Relaxed surfaces of RuGe2 (C2/m)

Miller indices refer to the conventional cell with roughly a = 9.1 Å, b = 3.1 Å, c = 7.7 Å, beta = 118.9°. A slab's termination, or an adsorbate's site, needn't be the most stable one. Unless it was free, the lattice is the bulk crystal's, which may come from another functional.

A (20-1) slab (16 Ge and 8 Ru atoms), relaxed in r2SCAN:
24
Lattice="3.091 0 0 1.5455 6.7584 0 0 0 30.6174" pbc="T T F"
Ge 3.091 0.872 7.275
Ge 1.545 3.955 7.352
Ru 3.091 5.81 8.275
Ru 1.545 1.83 9.176
Ge 3.091 3.701 9.616
Ge 1.545 6.671 10.031
Ge 1.545 1.578 11.698
Ge 3.091 4.508 11.934
Ru 1.546 6.364 12.609
Ru 3.091 2.419 13.561
Ge 1.545 4.282 14.153
Ge 1.545 0.455 14.47
Ge 3.091 2.109 16.148
Ge 1.546 5.04 16.465
Ru 1.546 0.144 17.057
Ru 1.545 2.957 18.008
Ge 3.091 4.813 18.683
Ge 3.091 0.985 18.919
Ge 1.546 2.651 20.586
Ge 3.091 5.621 21.001
Ru 3.092 0.733 21.442
Ru 3.091 3.512 22.343
Ge 1.546 1.692 23.343
Ge 1.546 5.367 23.265

A (10-1) slab (16 Ge and 8 Ru atoms), relaxed in r2SCAN:
24
Lattice="3.091 0 0 0 8.5354 0 0 0 27.9983" pbc="T T F"
Ge 0 2.405 7.382
Ge 0 5.909 7.91
Ru 1.545 4.149 8.564
Ru 1.545 1.361 9.177
Ge 0 7.955 9.275
Ge 0 3.033 10.263
Ge 1.545 5.362 10.742
Ge 1.545 0.334 11.436
Ru 0 7.002 11.904
Ru 0 4.123 12.574
Ge 1.545 2.209 13
Ge 1.545 5.799 13.726
Ge 0 8.091 14.272
Ge 0 3.146 14.998
Ru 1.545 1.232 15.424
Ru 1.545 6.888 16.095
Ge 0 5.021 16.562
Ge 0 8.528 17.256
Ge 1.545 2.322 17.735
Ge 1.545 5.936 18.723
Ru 0 3.993 18.822
Ru 0 1.206 19.435
Ge 1.545 7.982 20.089
Ge 1.545 2.95 20.616

A (110) slab (20 Ge and 10 Ru atoms), relaxed in r2SCAN:
30
Lattice="4.7576 0 0 -1.2303 6.8228 0 0 0 28.2138" pbc="T T F"
Ge 0.77 1.113 7.408
Ge -0.519 4.095 7.814
Ru 3.199 1.813 8.056
Ge 1.844 3.772 8.64
Ru 3.221 6.056 8.858
Ge 0.876 6.742 9.373
Ge -0.242 1.595 10.126
Ru 2.14 2.346 10.81
Ge 3.391 4.615 10.785
Ge 0.87 4.279 11.65
Ru 2.117 6.604 11.675
Ge 1.011 0.521 12.333
Ge 3.49 2.081 12.974
Ru 1.151 2.834 13.674
Ge 2.391 5.159 13.674
Ru 2.34 0.28 14.54
Ge -0.131 4.779 14.54
Ge 0 1.034 15.24
Ge 2.48 2.594 15.881
Ru 0.144 3.334 16.539
Ge 1.39 5.658 16.564
Ru 1.351 0.768 17.403
Ge 3.627 5.322 17.429
Ge 3.733 1.52 18.087
Ge 1.385 3.196 18.841
Ru 3.797 3.881 19.356
Ge 0.417 6.165 19.574
Ru 0.292 1.301 20.157
Ge 2.78 5.842 20.4
Ge 2.721 2.001 20.806

A (111) slab (20 Ge and 10 Ru atoms), relaxed in r2SCAN:
30
Lattice="4.7576 0 0 -2.2344 7.8854 0 0 0 25.2842" pbc="T T F"
Ge -1.587 6.146 7.019
Ru 4.39 0.512 7.452
Ge 2.023 1.375 7.669
Ge -0.283 3.078 7.667
Ge 0.787 6.173 7.962
Ru 2.15 4.062 8.107
Ge 2.354 7.732 9.697
Ru 3.34 2.028 9.827
Ge 0.993 2.967 10.136
Ge -1.284 4.661 10.108
Ru 1.107 5.626 10.514
Ge -0.15 7.757 10.609
Ge 3.622 1.433 12.181
Ru 2.341 3.578 12.259
Ge 0.005 4.542 12.636
Ge 2.482 6.188 12.648
Ru 0.146 7.152 13.025
Ge 1.099 1.412 13.103
Ge 2.637 2.974 14.675
Ru 1.379 5.105 14.771
Ge 1.494 7.763 15.148
Ge -0.987 6.069 15.177
Ru 1.382 0.817 15.457
Ge 0.133 2.998 15.587
Ru 0.337 6.668 17.177
Ge 1.699 4.557 17.322
Ge 2.698 1.469 17.616
Ge -1.987 7.652 17.617
Ru 0.331 2.333 17.832
Ge -0.684 4.585 18.265
